Tetragonal BaLa3Mg10Si6 from first principles

This crystal was modelled from Sr2Mg5Si3 (P4mm; itself a constructed crystal) by replacing Sr by La, then replacing 25% of the La by Ba in an ordered pattern.

VASP relaxed the cell in r2SCAN, with PBE PAW potentials (Mg, Si, Ba_sv_GW, La), a 520 eV cutoff, Gaussian smearing of 0.1 eV. A copy was also relaxed with PBEsol (VASP) and the machine-learned potential MACE-MPA-0.

Computing times, on virtual CPUs of a shared Intel Xeon server
Method | k-points | One run
r2SCAN (VASP) | 5×5×5 | 2.5 min on 16 CPUs
PBEsol (VASP) | 5×5×5 | 3.3 min on 4 CPUs
MACE-MPA-0 | n/a | under 1 s on 1 CPU
One run is the wall time to compute the 20-atom cell from scratch, at fixed geometry with those k-points, plus any analysis of its bands, orbitals and charges, which differs between methods.

The density of states is a broadened average over interpolated bands, and can be 20% or more from the value at the Fermi level itself.

data_BaLa3Mg10Si6
_symmetry_space_group_name_H-M 'I4mm'
_symmetry_Int_Tables_number 107
_cell_length_a 6.299
_cell_length_b 6.299
_cell_length_c 23.564
_cell_angle_alpha 90
_cell_angle_beta 90
_cell_angle_gamma 90
loop_
_atom_site_label
_atom_site_fract_x
_atom_site_fract_y
_atom_site_fract_z
Mg1 0 0 0.2972
Mg2 0 0 0.7984
Mg3 0.251 0.251 0.1179
Mg4 0.248 0.248 0.3798
Si1 0 0 0.1866
Si2 0 0 0.6872
Si3 0 0.5 0.0514
Si4 0 0.5 0.4482
Ba1 0 0 0.999
La1 0 0 0.4972
La2 0 0.5 0.2361

Formation energy (eV/atom): r2SCAN gives −0.375, PBEsol gives −0.348, MACE-MPA-0 gives −0.325
Volume per atom (Å³): r2SCAN gives 23.37, PBEsol gives 22.85, MACE-MPA-0 gives 23.50
Bulk modulus (GPa): MACE-MPA-0 gives 51
Density of states within 0.4 eV of E_F (states/eV per atom): r2SCAN gives 0.38, PBEsol gives 0.44

It has no band gap in r2SCAN.

At 0 K, MACE-MPA-0 finds no imaginary vibration in a supercell of 80 atoms. Its r2SCAN energy of mixing from La2Mg5Si3 and Ba2Mg5Si3 in the P4mm structure is +22 meV/atom.